Relaxed structures: Fm-3m Au(110) on Pbcn Rh2O3(001)

3 cells of Au(110) on 1 of Rh2O3(001), with [1-1-2] along [010]; the film is strained by +2.8% and +1.7% in the plane and −2.6% along its normal. The learned potential PET-MAD placed the film on the substrate, for up to three pairs of terminations. DFT then relaxed up to 6 Å on each side of the interface, with the rest of the substrate held and the rest of the film rigid, and the same atoms of each slab alone.

The interface (Au24O54Rh36), relaxed in r2SCAN+rVV10:
114
Lattice="5.1769 0 0 0 7.2436 0 0 0 48" pbc="T T F"
O 0.295 3.903 6.532
O 0.529 1.119 7.191
O 3.09 2.558 7.152
Rh 3.889 4.372 7.554
Rh 1.342 6.564 7.663
Rh 3.859 0.841 7.834
Rh 1.274 2.889 7.826
O 4.585 6.177 8.268
O 2.031 4.759 8.361
O 2.365 0.088 9.058
O 4.892 3.621 9.073
O 4.627 1.097 9.84
O 2.027 2.533 9.817
Rh 1.292 4.394 10.237
Rh 3.889 6.485 10.224
Rh 1.292 0.787 10.58
Rh 3.866 2.85 10.579
O 3.139 4.718 11.01
O 0.555 6.152 11.009
O 2.852 0 11.756
O 0.254 3.622 11.76
O 0.549 1.097 12.487
O 3.137 2.525 12.487
Rh 3.881 4.395 12.934
Rh 1.293 6.47 12.934
Rh 3.884 0.773 13.261
Rh 1.295 2.849 13.261
O 2.039 4.718 13.708
O 4.628 6.147 13.708
O 2.327 0 14.443
O 4.915 3.622 14.443
O 4.628 1.097 15.177
O 2.039 2.525 15.177
Rh 1.295 4.395 15.624
Rh 3.884 6.47 15.624
Rh 1.293 0.773 15.951
Rh 3.881 2.849 15.951
O 3.137 4.718 16.398
O 0.549 6.147 16.398
O 2.85 0 17.133
O 0.262 3.622 17.133
O 0.549 1.097 17.867
O 3.137 2.525 17.867
Rh 3.881 4.395 18.314
Rh 1.293 6.47 18.314
Rh 3.884 0.773 18.642
Rh 1.295 2.849 18.642
O 2.039 4.718 19.088
O 4.628 6.147 19.088
O 2.327 0 19.823
O 4.915 3.622 19.823
O 4.628 1.097 20.557
O 2.039 2.525 20.557
Rh 1.295 4.395 21.004
Rh 3.884 6.47 21.004
Rh 1.293 0.773 21.332
Rh 3.881 2.849 21.332
O 3.137 4.718 21.779
O 0.549 6.147 21.779
O 2.85 0 22.513
O 0.262 3.622 22.513
O 0.549 1.097 23.247
O 3.137 2.525 23.247
Rh 3.881 4.395 23.694
Rh 1.293 6.47 23.694
Rh 3.884 0.773 24.022
Rh 1.295 2.849 24.022
O 2.039 4.718 24.469
O 4.628 6.147 24.469
O 2.325 -0.001 25.209
O 4.921 3.615 25.192
O 4.637 1.085 25.942
O 2.043 2.517 25.936
Rh 1.303 4.387 26.377
Rh 3.887 6.461 26.385
Rh 1.29 0.759 26.73
Rh 3.894 2.83 26.691
O 3.145 4.709 27.112
O 0.557 6.13 27.131
O 0.292 3.614 27.9
O 2.844 7.177 27.933
O 3.126 2.483 28.565
O 0.533 1.07 28.659
Rh 3.876 4.362 29.005
Rh 1.289 6.444 29.108
Rh 3.814 0.742 29.391
Rh 1.321 2.836 29.432
O 2.097 4.684 29.792
O 4.603 6.112 29.782
O 4.874 3.503 30.489
Au 1.883 0.244 31.505
Au 3.228 2.579 31.637
Au 0.142 5.31 31.867
Au 4.47 0.371 33.032
Au 2.738 5.101 32.986
Au 0.945 2.677 33.064
Au 1.912 0.275 34.413
Au 3.646 2.731 34.45
Au 0.192 5.119 34.537
Au 4.516 0.308 35.864
Au 1.089 2.681 35.876
Au 2.802 5.127 35.859
Au 1.957 0.297 37.299
Au 3.683 2.711 37.299
Au 0.231 5.126 37.299
Au 4.546 0.296 38.651
Au 1.094 2.71 38.651
Au 2.82 5.125 38.651
Au 1.958 0.289 40.248
Au 3.684 2.704 40.248
Au 0.233 5.118 40.248
Au 4.548 0.289 41.409
Au 1.097 2.704 41.409
Au 2.822 5.118 41.409

The strained slab of Fm-3m Au(110) alone (Au24), relaxed in r2SCAN+rVV10:
24
Lattice="5.1769 0 0 0 7.2436 0 0 0 23.04" pbc="T T F"
Au 1.931 0.278 6.689
Au 3.656 2.692 6.689
Au 0.205 5.107 6.689
Au 4.519 0.278 7.865
Au 1.067 2.692 7.865
Au 2.793 5.107 7.865
Au 1.928 0.279 9.452
Au 3.654 2.693 9.452
Au 0.203 5.108 9.452
Au 4.516 0.279 10.773
Au 1.065 2.694 10.773
Au 2.79 5.109 10.773
Au 1.927 0.28 12.251
Au 3.653 2.694 12.251
Au 0.201 5.109 12.251
Au 4.516 0.279 13.603
Au 1.064 2.693 13.603
Au 2.79 5.108 13.603
Au 1.928 0.272 15.2
Au 3.654 2.687 15.2
Au 0.203 5.101 15.2
Au 4.518 0.272 16.36
Au 1.067 2.687 16.36
Au 2.792 5.101 16.36
